Relaxed structures: Fm-3m Ir(100) on Pa-3 RuSe2(100)

5 cells of Ir(100) on 1 of RuSe2(100), with [031] along [010]; the film is strained by −1.7% and −1.7% in the plane and +1.4% along its normal. The learned potential PET-MAD placed the film on the substrate, for up to three pairs of terminations. DFT then relaxed up to 6 Å on each side of the interface, with the rest of the substrate held and the rest of the film rigid, and the same atoms of each slab alone.

The interface (Ir35Ru16Se32), relaxed in r2SCAN+rVV10:
83
Lattice="5.9569 0 0 0 5.9569 0 0 0 50.4" pbc="T T F"
Se 5.226 0.703 7.339
Se 3.707 3.687 7.337
Ru 5.888 2.888 8.159
Ru 3.046 5.866 8.161
Se 2.259 2.216 8.669
Se 0.719 5.192 8.67
Se 5.238 2.257 10.305
Se 3.7 5.235 10.305
Ru 0.002 0.006 10.999
Ru 2.982 2.984 10.999
Se 2.253 0.734 11.717
Se 0.727 3.71 11.715
Se 5.243 0.714 13.27
Se 3.692 3.692 13.27
Ru 2.978 0 13.984
Ru 0 2.978 13.984
Se 2.264 2.264 14.698
Se 0.714 5.243 14.698
Se 5.243 2.264 16.248
Se 3.692 5.243 16.248
Ru 0 0 16.962
Ru 2.978 2.978 16.962
Se 2.264 0.714 17.676
Se 0.714 3.692 17.676
Se 5.243 0.714 19.227
Se 3.692 3.692 19.227
Ru 2.978 0 19.941
Ru 0 2.978 19.941
Se 2.264 2.264 20.654
Se 0.714 5.243 20.654
Se 5.243 2.264 22.205
Se 3.692 5.243 22.205
Ru 0 0 22.919
Ru 2.978 2.978 22.919
Se 2.264 0.714 23.633
Se 0.714 3.692 23.633
Se 5.232 0.716 25.171
Se 3.694 3.698 25.165
Ru 5.945 2.969 25.894
Ru 2.975 5.952 25.906
Se 2.26 2.278 26.592
Se 0.693 5.242 26.625
Se 5.184 2.207 28.142
Se 3.718 5.185 28.151
Ru 2.972 2.975 28.844
Ru 5.901 5.9 28.912
Se 2.203 0.817 29.453
Se 0.76 3.73 29.522
Ir 3.511 1.68 31.442
Ir 1.026 0.471 31.51
Ir 2.329 4.061 31.491
Ir 4.665 5.25 31.505
Ir 5.829 2.862 31.571
Ir 5.238 1.069 33.407
Ir 1.687 2.264 33.409
Ir 4.054 3.457 33.417
Ir 0.49 4.652 33.425
Ir 2.874 5.838 33.388
Ir 1.086 0.476 35.345
Ir 5.845 2.849 35.347
Ir 3.462 1.665 35.358
Ir 2.267 4.052 35.353
Ir 4.651 5.237 35.36
Ir 5.249 1.07 37.3
Ir 1.675 2.262 37.3
Ir 4.058 3.453 37.3
Ir 0.484 4.644 37.3
Ir 2.866 5.836 37.3
Ir 1.08 0.474 39.254
Ir 3.463 1.665 39.254
Ir 5.846 2.857 39.254
Ir 2.272 4.048 39.254
Ir 4.654 5.239 39.254
Ir 5.253 1.068 41.201
Ir 1.679 2.26 41.201
Ir 4.062 3.451 41.201
Ir 0.487 4.642 41.201
Ir 2.87 5.834 41.201
Ir 1.087 0.472 43.062
Ir 3.469 1.663 43.062
Ir 5.852 2.855 43.062
Ir 2.278 4.046 43.062
Ir 4.661 5.237 43.062

The strained slab of Fm-3m Ir(100) alone (Ir35), relaxed in r2SCAN+rVV10:
35
Lattice="5.9569 0 0 0 5.9569 0 0 0 25.6" pbc="T T F"
Ir 1.056 0.487 7.039
Ir 3.439 1.678 7.039
Ir 5.821 2.869 7.039
Ir 2.248 4.06 7.039
Ir 4.631 5.252 7.039
Ir 5.222 1.083 8.9
Ir 1.648 2.274 8.899
Ir 4.031 3.466 8.9
Ir 0.457 4.657 8.899
Ir 2.84 5.848 8.899
Ir 1.05 0.488 10.848
Ir 3.433 1.68 10.848
Ir 5.815 2.871 10.848
Ir 2.241 4.062 10.848
Ir 4.624 5.254 10.848
Ir 5.219 1.085 12.8
Ir 1.645 2.276 12.8
Ir 4.027 3.468 12.8
Ir 0.453 4.659 12.8
Ir 2.836 5.85 12.8
Ir 1.05 0.488 14.753
Ir 3.433 1.68 14.753
Ir 5.815 2.871 14.753
Ir 2.241 4.062 14.753
Ir 4.624 5.254 14.753
Ir 5.223 1.083 16.7
Ir 1.648 2.274 16.7
Ir 4.031 3.466 16.7
Ir 0.457 4.657 16.7
Ir 2.84 5.848 16.7
Ir 1.056 0.486 18.561
Ir 3.439 1.678 18.561
Ir 5.822 2.869 18.561
Ir 2.248 4.061 18.561
Ir 4.63 5.252 18.561
